Relaxed point defects in AlOZnN (P3m1)

Each is one defect in a periodic cell, named by the atoms that it adds and removes. Nearby atoms may have rearranged, and its site needn't be the most stable one. Unless it was free, the lattice is the bulk crystal's, which may come from another functional.

Zn in place of one N atom (Al16N15O16Zn17, charge +4, atomic moments summing to 0.6 μB), loosely relaxed in r2SCAN:
64
Lattice="7.8385 -2.7153 5.1505 7.8385 -2.7153 -5.1505 1.5677 8.146 5.1505" pbc="T T T"
O 7.791 -0.88 -3.265
Zn 9.413 -1.806 -2.842
Zn 6.216 -1.841 -2.51
Zn 7.826 0.959 -2.51
N 7.823 0.968 -0.55
N 14.115 -4.532 -0.513
N 6.16 -1.836 -0.546
N 12.628 -1.835 -0.549
N 4.718 0.92 -0.508
N 10.996 0.99 -0.549
N 9.403 3.628 -0.513
Al 12.557 -3.629 0.007
Al 4.607 -0.883 0.005
Al 9.407 1.827 0.007
Al 6.256 1.89 -0.004
Al 7.842 4.527 0.01
Al 7.35 -0.647 0.054
Al 11.519 -0.591 0.088
Al 3.186 1.839 0.058
Zn 9.45 -1.783 0.598
O 7.93 -0.973 1.726
O 10.899 -0.949 1.738
O 12.515 -3.598 1.805
O 4.726 -0.911 1.807
O 14.078 -0.901 1.785
O 6.304 1.793 1.797
O 9.413 1.776 1.804
O 12.529 1.78 1.785
O 7.826 4.518 1.817
O 4.705 4.563 1.798
O 3.188 1.84 1.876
O 10.972 4.472 1.886
Zn 4.755 0.891 2.645
Zn 14.109 0.904 2.638
Zn 9.352 3.588 2.64
Zn 12.582 3.581 2.641
Zn 3.149 3.672 2.646
Zn 6.23 -1.864 2.694
Zn 12.594 -1.846 2.691
Zn 7.859 0.932 2.661
Zn 10.969 0.967 2.691
Zn 6.259 3.613 2.654
Zn 4.738 6.339 2.662
Zn 9.379 -1.829 2.992
N 7.854 0.845 4.607
N 10.994 0.91 4.642
N 14.139 0.922 4.595
N 9.33 3.537 4.605
N 6.243 3.604 4.623
N 12.589 3.575 4.601
N 4.659 6.379 4.608
N 9.413 -1.807 4.853
Al 6.366 1.799 5.133
Al 12.603 1.758 5.147
Al 4.741 4.612 5.133
Al 7.786 -0.908 5.215
Al 9.378 1.716 5.155
Al 10.954 3.976 5.204
Al 7.806 4.506 5.156
Al 3.107 7.197 5.215
O 10.962 4.639 6.877
O 9.413 1.833 6.957
O 7.847 4.53 6.952
Zn 9.34 3.612 7.845

Zn in place of one N atom (Al16N15O16Zn17, charge -2, atomic moments summing to 0.6 μB), loosely relaxed in r2SCAN:
64
Lattice="7.8385 -2.7153 5.1505 7.8385 -2.7153 -5.1505 1.5677 8.146 5.1505" pbc="T T T"
O 7.651 -0.829 -3.529
Zn 9.375 -1.831 -3.106
Zn 6.407 -1.832 -2.376
Zn 7.929 0.74 -2.363
Zn 9.503 -1.76 -0.947
N 4.732 0.9 -0.57
N 14.059 -4.573 -0.545
N 9.339 3.6 -0.546
N 6.147 -1.813 -0.407
N 12.719 -1.813 -0.365
N 7.8 0.946 -0.394
N 11.06 1.062 -0.366
Al 4.637 -0.854 0.047
Al 7.813 4.511 0.047
Al 12.555 -3.628 0.083
Al 7.699 -0.89 0.116
Al 11.208 -0.768 0.116
Al 6.224 1.819 0.083
Al 9.406 1.826 0.082
O 3.262 1.885 1.578
O 10.946 4.32 1.618
O 12.592 -3.674 1.879
O 7.752 -0.874 1.929
O 14.254 -0.876 1.893
O 4.63 -0.836 1.859
O 11.111 -0.825 1.942
O 6.18 1.8 1.886
O 9.383 1.881 1.879
O 12.639 1.921 1.893
O 4.65 4.451 1.886
O 7.816 4.513 1.864
Zn 9.432 -1.796 2.509
Zn 12.682 -1.849 2.636
Zn 11.009 1.049 2.635
Zn 6.155 -1.811 2.663
Zn 14.11 0.906 2.744
Zn 7.805 0.987 2.651
Zn 6.241 3.603 2.726
Zn 4.758 6.266 2.65
Zn 4.489 0.945 2.819
Zn 3.064 3.416 2.819
Zn 9.456 3.75 2.775
Zn 12.443 3.784 2.788
N 9.387 -1.822 4.575
N 7.88 0.897 4.591
N 10.984 0.932 4.579
N 4.72 6.376 4.59
N 14.086 0.891 4.705
N 9.34 3.511 4.743
N 6.285 3.629 4.698
N 12.559 3.565 4.757
Al 7.77 -0.903 5.008
Al 11.007 -0.886 4.977
Al 3.103 7.179 5.005
Al 9.417 1.724 5.198
Al 6.4 1.823 5.236
Al 12.526 1.764 5.234
Al 7.842 4.527 5.22
Al 4.78 4.632 5.236
Al 10.915 4.392 5.267
O 9.429 1.711 7.01
O 7.831 4.521 7.018
O 10.958 4.433 7.08
Zn 9.346 3.52 7.813

Zn in place of one Al atom (Al15N16O16Zn17, charge -1), relaxed in r2SCAN:
64
Lattice="7.8385 -2.7153 5.1505 7.8385 -2.7153 -5.1505 1.5677 8.146 5.1505" pbc="T T T"
O 7.842 -0.904 -3.182
Zn 6.273 -1.811 -2.493
Zn 9.415 -1.807 -2.493
Zn 7.848 0.911 -2.494
N 13.996 -4.592 -0.564
N 6.272 -1.814 -0.51
N 9.419 -1.805 -0.509
N 12.543 -1.811 -0.516
N 4.725 0.894 -0.524
N 7.85 0.917 -0.51
N 10.981 0.906 -0.525
N 9.407 3.619 -0.515
Al 12.531 -3.63 -0.002
Al 4.705 -0.912 -0.001
Al 7.844 -0.9 -0.009
Al 10.981 -0.902 0.002
Al 3.151 1.803 -0.002
Al 6.276 1.798 0.005
Al 9.416 1.812 0.002
O 12.528 -3.62 1.814
O 4.695 -0.9 1.806
O 7.843 -0.903 1.804
O 10.992 -0.892 1.807
O 14.108 -0.896 1.814
O 3.157 1.813 1.814
O 6.267 1.81 1.811
O 9.429 1.817 1.807
O 12.543 1.81 1.82
O 4.709 4.528 1.814
O 7.833 4.511 1.814
O 10.983 4.518 1.814
Zn 6.275 -1.809 2.657
Zn 9.415 -1.804 2.66
Zn 12.551 -1.812 2.658
Zn 4.714 0.899 2.667
Zn 7.85 0.908 2.659
Zn 10.975 0.904 2.673
Zn 14.116 0.907 2.666
Zn 3.138 3.62 2.653
Zn 6.272 3.612 2.667
Zn 9.411 3.626 2.659
Zn 12.548 3.623 2.666
Zn 4.699 6.339 2.666
N 9.524 -1.873 4.588
N 10.977 0.909 4.638
N 14.099 0.881 4.633
N 7.843 1.034 4.587
N 6.26 3.633 4.633
N 9.415 3.645 4.627
N 12.518 3.617 4.633
N 4.711 6.319 4.632
Zn 7.84 -0.907 5.092
Al 6.278 1.818 5.149
Al 9.405 1.827 5.149
Al 15.665 1.805 5.149
Al 7.836 4.525 5.149
Al 3.147 7.24 5.15
Al 12.545 1.808 5.154
Al 4.705 4.526 5.159
Al 10.973 4.537 5.156
O 9.422 1.827 6.965
O 7.84 4.514 6.957
O 10.974 4.521 6.962
Zn 9.408 3.632 7.818

Al in place of one O atom (Al17N16O15Zn16, charge +1), relaxed in r2SCAN:
64
Lattice="7.8385 -2.7153 5.1505 7.8385 -2.7153 -5.1505 1.5677 8.146 5.1505" pbc="T T T"
Zn 6.587 -1.159 -2.398
Zn 9.104 -1.136 -2.378
Zn 7.82 0.926 -2.43
N 14.084 -4.582 -0.556
N 9.419 3.63 -0.585
N 6.295 -1.75 -0.502
N 12.551 -1.814 -0.514
N 9.397 -1.747 -0.489
N 4.671 0.917 -0.5
N 10.994 0.918 -0.52
N 7.811 1.012 -0.366
Al 12.552 -3.618 0.004
Al 4.709 -0.889 -0.004
Al 10.996 -0.892 0.008
Al 3.11 1.807 0.033
Al 9.421 1.813 0.013
Al 7.839 -0.826 0.069
Al 6.22 1.835 0.052
O 7.951 4.191 1.681
O 10.868 4.257 1.689
Al 9.388 5.211 1.683
O 12.68 -3.626 1.811
O 4.637 -0.884 1.804
O 11.027 -0.936 1.816
O 14.114 -0.844 1.804
O 9.45 1.597 1.814
O 3.008 1.819 1.84
O 12.537 1.834 1.796
O 4.733 4.532 1.793
O 7.818 -0.926 1.878
O 6.165 1.821 1.862
Zn 6.196 -1.803 2.605
Zn 9.444 -1.804 2.611
Zn 7.745 0.898 2.626
Zn 14.1 0.935 2.614
Zn 4.821 6.343 2.604
Zn 12.591 -1.788 2.68
Zn 11.072 0.825 2.69
Zn 4.585 0.915 2.679
Zn 6.285 3.645 2.659
Zn 12.512 3.637 2.662
Zn 3.163 3.678 2.671
Zn 9.445 3.11 2.886
N 9.413 -1.853 4.609
N 7.834 0.881 4.636
N 14.027 0.894 4.576
N 6.302 3.627 4.613
N 12.537 3.642 4.624
N 4.77 6.308 4.564
N 10.942 0.903 4.657
N 9.415 3.612 4.696
Al 7.825 -0.946 4.96
Al 15.605 1.705 4.989
Al 3.213 7.155 4.988
Al 12.508 1.828 5.14
Al 4.731 4.519 5.137
Al 7.842 4.575 5.122
Al 10.991 4.579 5.136
Al 6.272 1.82 5.154
Al 9.389 1.783 5.242
O 11.046 4.537 6.948
O 7.837 4.552 6.935
O 9.407 1.863 7.021
Zn 9.433 3.684 7.747

Al in place of one O atom (Al17N16O15Zn16, charge +3), loosely relaxed in r2SCAN:
64
Lattice="7.8385 -2.7153 5.1505 7.8385 -2.7153 -5.1505 1.5677 8.146 5.1505" pbc="T T T"
Zn 6.337 -1.775 -2.362
Zn 9.355 -1.76 -2.352
Zn 7.859 0.843 -2.343
N 14.224 -4.461 -0.505
N 12.548 -1.814 -0.5
N 4.676 0.919 -0.494
N 10.984 0.91 -0.498
N 9.409 3.625 -0.5
N 6.275 -1.81 -0.404
N 9.4 -1.814 -0.396
N 7.834 0.902 -0.391
Al 12.543 -3.6 0.032
Al 4.684 -0.884 0.034
Al 11 -0.887 0.024
Al 3.128 1.839 0.033
Al 6.243 1.837 0.032
Al 9.437 1.823 0.029
Al 7.86 4.516 0.033
Al 7.837 -0.907 0.138
O 12.618 -3.646 1.845
O 14.194 -0.986 1.829
O 4.622 -0.855 1.844
O 11.074 -0.873 1.841
O 3.037 1.802 1.839
O 12.577 1.829 1.837
O 6.189 1.878 1.845
O 9.481 1.877 1.846
O 4.692 4.517 1.823
O 7.853 4.604 1.846
O 10.946 4.635 1.833
O 7.844 -0.896 2.001
Zn 5.879 -2.032 2.608
Zn 9.772 -2.021 2.586
Zn 7.834 1.285 2.571
Zn 12.626 -1.829 2.7
Zn 14.077 0.819 2.682
Zn 4.639 0.944 2.693
Zn 11.021 0.932 2.698
Zn 3.145 3.625 2.69
Zn 12.449 3.632 2.683
Zn 6.254 3.705 2.698
Zn 9.426 3.698 2.7
Zn 4.771 6.272 2.699
Al 7.833 -0.934 3.724
N 9.29 -1.742 4.638
N 7.841 0.752 4.643
N 14.129 0.927 4.644
N 12.571 3.622 4.644
N 10.979 0.907 4.654
N 6.287 3.6 4.657
N 9.406 3.588 4.659
N 4.695 6.359 4.657
Al 6.261 1.794 5.169
Al 9.427 1.786 5.181
Al 12.551 1.813 5.167
Al 4.712 4.53 5.175
Al 7.848 4.495 5.185
Al 10.985 4.488 5.181
Al 3.117 7.238 5.175
Al 7.851 -0.868 5.942
O 9.35 1.729 6.988
O 7.843 4.435 6.996
O 10.994 4.42 6.994
Zn 9.409 3.546 7.842

Al in place of one O atom (Al17N16O15Zn16, charge +5), loosely relaxed in r2SCAN:
64
Lattice="7.8385 -2.7153 5.1505 7.8385 -2.7153 -5.1505 1.5677 8.146 5.1505" pbc="T T T"
Al 7.832 -2.54 -4.464
Zn 7.838 1.132 -2.314
Zn 5.987 -1.916 -2.204
Zn 9.724 -1.899 -2.207
N 14.223 -4.561 -0.51
N 12.557 -1.824 -0.5
N 4.623 0.867 -0.486
N 10.983 0.921 -0.515
N 9.406 3.711 -0.485
N 7.831 0.921 -0.398
N 6.312 -1.806 -0.336
N 9.425 -1.804 -0.339
Al 12.584 -3.613 0.037
Al 3.079 1.809 0.046
Al 6.173 1.779 0.007
Al 9.45 1.835 0.035
Al 4.707 -0.898 0.077
Al 11.034 -0.869 0.068
Al 7.869 -0.881 0.177
O 8.071 4.793 1.682
O 10.757 4.809 1.675
O 12.623 -3.644 1.839
O 14.15 -1.007 1.817
O 3.079 1.797 1.849
O 12.502 1.848 1.812
O 6.192 1.888 1.797
O 9.497 1.934 1.817
O 4.708 4.493 1.801
O 4.621 -0.889 1.877
O 11.047 -0.871 1.869
O 7.842 -0.869 2.136
Zn 6.092 -1.936 2.56
Zn 9.61 -1.914 2.568
Zn 13.996 0.822 2.582
Zn 7.848 1.31 2.557
Zn 4.765 6.27 2.61
Zn 12.573 -1.835 2.708
Zn 4.709 0.928 2.7
Zn 10.97 0.919 2.713
Zn 12.575 3.541 2.739
Zn 3.117 3.621 2.675
Zn 6.113 3.585 2.753
Zn 9.463 3.632 2.774
Al 7.839 -0.753 4.048
N 7.841 0.982 4.503
N 9.276 -1.849 4.649
N 13.986 0.832 4.552
N 4.824 6.265 4.581
N 10.918 0.875 4.66
N 6.303 3.605 4.667
N 9.436 3.62 4.694
N 12.574 3.611 4.668
Al 15.489 1.674 4.979
Al 3.316 7.113 4.974
Al 6.29 1.776 5.157
Al 9.387 1.792 5.176
Al 12.473 1.775 5.151
Al 4.727 4.489 5.163
Al 7.865 4.481 5.225
Al 11 4.491 5.227
O 9.358 1.761 6.994
O 7.813 4.432 7.031
O 11.002 4.452 7.034
Zn 9.418 3.587 7.81

Al in place of one O atom (Al17N16O15Zn16, charge -1), loosely relaxed in r2SCAN:
64
Lattice="7.8385 -2.7153 5.1505 7.8385 -2.7153 -5.1505 1.5677 8.146 5.1505" pbc="T T T"
Zn 6.61 -1.15 -2.487
Zn 7.84 0.823 -2.452
Zn 9.288 -1.399 -2.162
N 13.985 -4.551 -0.684
N 9.368 3.597 -0.66
N 6.276 -1.752 -0.529
N 12.547 -1.782 -0.508
N 4.699 0.938 -0.501
N 10.999 0.937 -0.493
N 7.817 1 -0.386
N 9.449 -1.715 -0.196
Al 12.514 -3.606 -0.04
Al 4.691 -0.876 -0.045
Al 3.103 1.798 0.012
Al 9.408 1.826 0.017
Al 11.039 -0.85 0.112
Al 7.82 -0.826 0.066
Al 6.247 1.854 0.052
O 10.849 4.043 1.52
O 8.002 4.322 1.738
O 12.589 -3.627 1.763
O 4.566 -0.838 1.754
O 14.149 -0.794 1.803
O 9.42 1.601 1.826
O 3.059 1.848 1.837
O 12.578 1.839 1.804
O 4.731 4.521 1.793
Al 9.584 5.311 1.751
O 7.755 -0.911 1.869
O 11.12 -0.883 1.901
O 6.205 1.844 1.861
Zn 6.128 -1.796 2.54
Zn 9.434 -1.78 2.537
Zn 6.322 3.676 2.642
Zn 12.446 3.685 2.631
Zn 4.79 6.342 2.58
Zn 12.672 -1.811 2.68
Zn 4.623 0.935 2.675
Zn 7.745 0.864 2.68
Zn 11.074 0.888 2.706
Zn 14.126 0.953 2.669
Zn 3.163 3.664 2.688
Zn 9.401 3.174 2.865
N 9.425 -1.845 4.535
N 4.759 6.312 4.524
N 14.069 0.93 4.632
N 6.291 3.624 4.596
N 12.488 3.649 4.603
N 7.825 0.829 4.66
N 10.955 0.91 4.665
N 9.392 3.582 4.72
Al 3.156 7.151 4.896
Al 15.662 1.806 5.046
Al 7.748 -1.051 5.072
Al 12.516 1.837 5.143
Al 4.739 4.542 5.145
Al 7.828 4.577 5.093
Al 9.374 1.744 5.229
Al 6.292 1.815 5.162
Al 10.958 4.575 5.168
O 7.813 4.547 6.89
O 9.391 1.774 7.01
O 10.989 4.479 6.976
Zn 9.356 3.626 7.699

Al in place of one O atom (Al17N16O15Zn16, charge -3), loosely relaxed in r2SCAN:
64
Lattice="7.8385 -2.7153 5.1505 7.8385 -2.7153 -5.1505 1.5677 8.146 5.1505" pbc="T T T"
Al 7.966 -2.547 -3.272
Zn 7.797 0.519 -2.55
Zn 6.277 -1.406 -2.264
Zn 9.474 -1.282 -2.171
N 14.008 -4.538 -0.701
N 9.4 3.592 -0.677
N 12.571 -1.785 -0.513
N 4.729 0.928 -0.516
N 11.009 0.934 -0.506
N 7.839 0.963 -0.416
N 6.219 -1.749 -0.215
N 9.483 -1.736 -0.153
Al 12.508 -3.618 -0.056
Al 6.282 1.843 0.036
Al 9.408 1.831 -0.002
Al 11.073 -0.852 0.12
Al 4.647 -0.848 0.058
Al 7.835 -0.842 0.087
O 7.908 4.06 1.596
O 10.805 4.201 1.586
O 12.346 -3.577 1.715
O 3.318 1.916 1.748
O 4.512 -0.821 1.841
O 14.182 -0.822 1.767
O 9.467 1.668 1.811
O 6.253 1.807 1.845
O 12.576 1.868 1.791
O 4.713 4.538 1.79
O 7.822 -0.895 1.901
O 11.206 -0.84 1.893
Zn 6.159 -1.798 2.493
Zn 9.514 -1.801 2.467
Zn 6.314 3.682 2.622
Zn 12.377 3.704 2.637
Zn 4.696 6.331 2.64
Zn 12.745 -1.87 2.667
Zn 4.696 0.946 2.692
Zn 7.819 0.899 2.652
Zn 11.064 0.924 2.689
Zn 14.092 0.9 2.651
Zn 3.123 3.651 2.662
Zn 9.315 3.344 2.795
N 9.491 -1.814 4.437
N 7.839 0.843 4.62
N 10.963 0.929 4.633
N 14.059 0.922 4.594
N 6.281 3.632 4.589
N 12.478 3.635 4.586
N 4.718 6.345 4.584
N 9.381 3.577 4.716
Al 15.685 1.796 5.028
Al 3.107 7.231 4.967
Al 7.825 -1.047 5.06
Al 10.989 -0.897 5.116
Al 6.311 1.811 5.142
Al 12.523 1.834 5.137
Al 4.731 4.558 5.141
Al 7.825 4.561 5.144
Al 9.38 1.75 5.203
Al 10.95 4.554 5.169
O 7.798 4.487 6.942
O 9.379 1.755 6.973
O 10.932 4.445 6.965
Zn 9.337 3.554 7.707

Al in place of one O atom (Al17N16O15Zn16, charge +4, atomic moments summing to 0.5 μB), loosely relaxed in r2SCAN:
64
Lattice="7.8385 -2.7153 5.1505 7.8385 -2.7153 -5.1505 1.5677 8.146 5.1505" pbc="T T T"
Al 7.837 -2.26 -4.216
Zn 7.838 0.932 -2.375
Zn 6.157 -1.743 -2.236
Zn 9.54 -1.721 -2.229
N 14.231 -4.553 -0.487
N 12.563 -1.835 -0.494
N 4.634 0.875 -0.491
N 10.993 0.888 -0.523
N 9.404 3.612 -0.547
N 7.824 0.882 -0.412
N 6.292 -1.807 -0.328
N 9.41 -1.807 -0.326
Al 12.582 -3.626 0.037
Al 3.081 1.802 0.047
Al 6.195 1.788 -0.003
Al 9.443 1.796 -0.002
Al 4.682 -0.9 0.077
Al 11.032 -0.895 0.065
Al 7.849 -0.899 0.208
O 8.069 4.757 1.695
O 10.768 4.771 1.694
O 12.611 -3.65 1.847
O 14.162 -1.003 1.815
O 12.522 1.842 1.821
O 6.185 1.899 1.793
O 9.497 1.9 1.792
O 4.719 4.509 1.796
O 4.627 -0.89 1.88
O 11.032 -0.888 1.87
O 3.074 1.787 1.852
O 7.835 -0.885 2.148
Zn 7.839 1.299 2.537
Zn 6.069 -1.963 2.585
Zn 9.606 -1.951 2.588
Zn 14.035 0.822 2.611
Zn 4.766 6.274 2.65
Zn 12.576 -1.823 2.701
Zn 4.69 0.93 2.702
Zn 10.984 0.915 2.705
Zn 3.15 3.628 2.662
Zn 6.183 3.641 2.717
Zn 12.509 3.597 2.702
Zn 9.454 3.615 2.751
Al 7.833 -0.763 4.045
N 7.841 0.983 4.484
N 14.045 0.858 4.579
N 12.572 3.613 4.648
N 4.763 6.291 4.618
N 9.267 -1.838 4.67
N 10.943 0.873 4.655
N 6.295 3.611 4.651
N 9.432 3.61 4.68
Al 15.591 1.682 5.014
Al 3.211 7.118 5.013
Al 6.29 1.783 5.15
Al 12.508 1.784 5.141
Al 9.395 1.781 5.161
Al 4.717 4.495 5.165
Al 7.857 4.484 5.202
Al 11.001 4.486 5.21
O 9.351 1.704 6.974
O 7.824 4.429 7.006
O 10.998 4.431 7.017
Zn 9.405 3.527 7.782

Al in place of one O atom (Al17N16O15Zn16, charge -2, atomic moments summing to 0.6 μB), loosely relaxed in r2SCAN:
64
Lattice="7.8385 -2.7153 5.1505 7.8385 -2.7153 -5.1505 1.5677 8.146 5.1505" pbc="T T T"
Zn 7.849 0.725 -2.506
Zn 6.457 -1.199 -2.44
Zn 9.344 -1.316 -2.241
N 14.007 -4.54 -0.661
N 9.38 3.591 -0.662
N 12.563 -1.782 -0.508
N 4.716 0.937 -0.517
N 11.01 0.936 -0.503
N 6.244 -1.749 -0.439
N 7.826 0.983 -0.424
N 9.457 -1.722 -0.228
Al 12.509 -3.608 -0.04
Al 4.671 -0.863 -0.01
Al 7.826 -0.839 0.047
Al 6.267 1.844 0.04
Al 9.41 1.815 -0.006
Al 11.042 -0.857 0.095
O 10.801 4.067 1.58
O 12.448 -3.6 1.749
O 7.994 4.216 1.705
O 4.558 -0.839 1.784
O 14.16 -0.788 1.797
O 9.428 1.575 1.801
O 12.581 1.845 1.802
O 3.232 1.885 1.786
O 4.734 4.538 1.795
O 7.77 -0.922 1.856
O 11.135 -0.873 1.881
O 6.255 1.825 1.85
Al 9.513 5.365 1.855
Zn 9.45 -1.785 2.525
Zn 6.145 -1.795 2.552
Zn 6.315 3.667 2.632
Zn 12.424 3.694 2.628
Zn 4.722 6.344 2.62
Zn 12.684 -1.818 2.664
Zn 7.772 0.832 2.691
Zn 4.676 0.934 2.683
Zn 11.077 0.891 2.693
Zn 14.124 0.946 2.673
Zn 3.151 3.652 2.673
Zn 9.365 3.149 2.844
N 9.45 -1.824 4.509
N 10.964 0.927 4.647
N 14.075 0.931 4.631
N 6.285 3.629 4.592
N 12.485 3.647 4.59
N 4.725 6.336 4.566
N 7.834 0.832 4.666
N 9.385 3.585 4.704
Al 3.121 7.196 4.964
Al 10.969 -0.904 5.14
Al 12.524 1.844 5.145
Al 15.682 1.803 5.051
Al 4.734 4.552 5.146
Al 7.824 4.576 5.107
Al 7.788 -1.053 5.162
Al 6.301 1.818 5.162
Al 9.382 1.752 5.225
Al 10.955 4.578 5.152
O 7.807 4.539 6.904
O 9.403 1.802 6.997
O 10.959 4.482 6.956
Zn 9.351 3.624 7.708

Al in place of one N atom (Al17N15O16Zn16, charge +2), loosely relaxed in r2SCAN:
64
Lattice="7.8385 -2.7153 5.1505 7.8385 -2.7153 -5.1505 1.5677 8.146 5.1505" pbc="T T T"
O 7.791 -0.893 -3.372
Zn 9.447 -1.82 -2.966
Zn 6.313 -1.831 -2.452
Zn 7.814 0.875 -2.484
Al 10.642 -2.528 -1.147
N 14.081 -4.53 -0.518
N 6.297 -1.821 -0.496
N 12.374 -1.821 -0.515
N 4.727 0.917 -0.507
N 7.842 0.887 -0.518
N 10.954 0.986 -0.486
N 9.339 3.623 -0.537
Al 4.719 -0.88 0.01
Al 6.272 1.832 0.004
Al 9.365 1.852 0.026
Al 7.813 4.529 0.022
Al 12.6 -3.656 0.107
Al 7.791 -0.877 0.09
Al 11.039 -0.65 0.303
O 3.282 2.023 1.679
O 10.873 4.298 1.68
O 4.722 -0.894 1.827
O 14.086 -0.916 1.78
O 6.304 1.846 1.808
O 9.35 1.811 1.822
O 12.553 1.783 1.807
O 7.807 4.542 1.827
O 4.679 4.606 1.796
O 12.563 -3.613 1.864
O 7.836 -0.927 1.87
O 11.003 -0.841 2.027
Zn 4.722 0.984 2.51
Zn 12.504 3.593 2.499
Zn 6.235 3.659 2.638
Zn 6.242 -1.839 2.674
Zn 9.392 -1.801 2.725
Zn 12.608 -1.824 2.713
Zn 7.822 0.911 2.664
Zn 14.086 0.871 2.675
Zn 10.935 1.059 2.693
Zn 9.362 3.636 2.688
Zn 3.112 3.665 2.686
Zn 4.757 6.335 2.719
N 7.757 0.89 4.614
N 14.073 0.936 4.634
N 10.937 0.99 4.612
N 6.218 3.614 4.604
N 12.468 3.767 4.638
N 4.731 6.357 4.648
N 9.409 -1.799 4.706
N 9.319 3.586 4.666
Al 7.8 -0.905 5.127
Al 11.012 -0.836 5.068
Al 6.231 1.824 5.134
Al 3.102 7.194 5.071
Al 9.325 1.764 5.165
Al 12.51 1.823 5.157
Al 7.771 4.517 5.164
Al 4.711 4.57 5.152
Al 10.793 4.293 5.452
O 9.36 1.793 6.965
O 7.775 4.523 6.96
O 10.917 4.473 7.17
Zn 9.248 3.556 7.85

Al in place of one N atom (Al17N15O16Zn16, charge +4), loosely relaxed in r2SCAN:
64
Lattice="7.8385 -2.7153 5.1505 7.8385 -2.7153 -5.1505 1.5677 8.146 5.1505" pbc="T T T"
O 7.744 -0.9 -3.33
Zn 6.148 -1.844 -2.536
Zn 7.73 0.899 -2.533
Zn 8.999 -2.044 -2.381
Al 10.816 -0.994 -1.193
N 6.211 -1.844 -0.566
N 12.436 -1.731 -0.557
N 10.991 0.776 -0.561
N 7.811 0.905 -0.575
N 14.071 -4.514 -0.538
N 9.396 3.582 -0.537
N 4.676 0.894 -0.334
Al 12.5 -3.612 -0.018
Al 4.664 -0.94 0.036
Al 7.657 -0.845 -0.023
Al 6.265 1.828 0.02
Al 9.395 1.771 -0.018
Al 3.081 1.78 0.17
Al 12.095 -0.264 0.889
O 13.783 -0.863 1.636
O 12.417 1.502 1.637
O 7.857 -0.979 1.732
O 12.487 -3.576 1.782
O 4.664 -1.041 1.834
O 9.419 1.742 1.782
O 6.337 1.799 1.828
O 10.931 4.443 1.822
O 7.829 4.521 1.778
O 4.729 4.589 1.827
O 10.993 -0.895 2.059
O 3.091 1.786 2.096
Zn 4.877 0.758 2.517
Zn 3.095 3.849 2.514
Zn 7.887 0.813 2.613
Zn 9.316 3.533 2.615
Zn 12.482 3.532 2.617
Zn 6.282 3.626 2.607
Zn 6.291 -1.879 2.661
Zn 9.38 -1.825 2.719
Zn 14.111 0.908 2.665
Zn 12.485 -1.975 2.898
Zn 10.805 0.939 2.896
N 7.856 0.848 4.582
N 14.094 0.895 4.606
N 6.223 3.592 4.574
N 9.347 3.586 4.585
N 12.524 3.597 4.575
N 4.663 6.378 4.585
N 9.388 -1.822 4.698
N 10.952 0.889 4.815
Al 6.356 1.771 4.97
Al 4.712 4.617 4.972
Al 15.666 1.805 5.123
Al 10.933 4.335 5.132
Al 7.797 4.503 5.128
Al 7.809 -0.943 5.159
Al 9.356 1.792 5.184
Al 12.557 1.796 5.17
Al 3.088 7.233 5.16
O 7.779 4.492 6.926
O 10.92 4.575 6.886
O 9.267 1.845 6.982
Zn 9.353 3.672 7.813
Zn 12.488 3.707 7.767

Al in place of one N atom (Al17N15O16Zn16, charge +6), loosely relaxed in r2SCAN:
64
Lattice="7.8385 -2.7153 5.1505 7.8385 -2.7153 -5.1505 1.5677 8.146 5.1505" pbc="T T T"
O 7.683 -0.833 -3.349
Zn 9.202 -1.926 -3.191
Zn 6.185 -1.853 -2.511
Zn 7.703 0.912 -2.49
Al 11.202 -0.779 -1.368
N 12.476 -1.76 -0.576
N 10.996 0.81 -0.562
N 14.044 -4.53 -0.536
N 6.195 -1.849 -0.548
N 7.809 0.891 -0.544
N 9.373 3.562 -0.534
N 4.692 0.879 -0.332
Al 12.491 -3.628 0.002
Al 4.621 -0.96 0.026
Al 9.384 1.767 0.005
Al 6.259 1.854 0.02
Al 7.436 -0.742 0.135
Al 3.132 1.81 0.092
Al 12.06 -0.26 0.984
O 13.747 -0.862 1.648
O 12.399 1.498 1.654
O 12.51 -3.58 1.789
O 4.641 -1.109 1.82
O 7.827 -0.977 1.816
O 6.331 1.807 1.824
O 9.425 1.766 1.793
O 10.96 4.361 1.801
O 7.84 4.526 1.794
O 4.739 4.58 1.826
O 10.963 -0.902 2.139
O 3.08 1.793 2.076
Zn 5.047 0.598 2.511
Zn 3.048 4.046 2.484
Zn 7.907 0.871 2.621
Zn 12.477 3.478 2.65
Zn 6.301 3.632 2.619
Zn 9.33 3.574 2.641
Zn 6.258 -1.954 2.688
Zn 14.101 0.893 2.673
Zn 9.364 -1.834 2.772
Zn 12.514 -2.003 2.901
Zn 10.784 0.983 2.914
N 7.829 0.854 4.564
N 14.099 0.896 4.605
N 6.22 3.592 4.577
N 9.335 3.575 4.603
N 12.514 3.596 4.6
N 4.656 6.359 4.562
N 9.371 -1.829 4.812
N 10.943 0.915 4.829
Al 6.356 1.793 5.003
Al 4.734 4.616 4.997
Al 7.735 -0.907 5.119
Al 15.662 1.799 5.145
Al 7.79 4.497 5.133
Al 3.082 7.155 5.119
Al 9.309 1.769 5.178
Al 12.579 1.779 5.171
Al 10.917 4.099 5.279
O 7.753 4.472 6.922
O 9.2 1.861 6.974
O 10.908 4.553 6.961
Zn 9.285 3.683 7.841
Zn 12.546 3.698 7.77
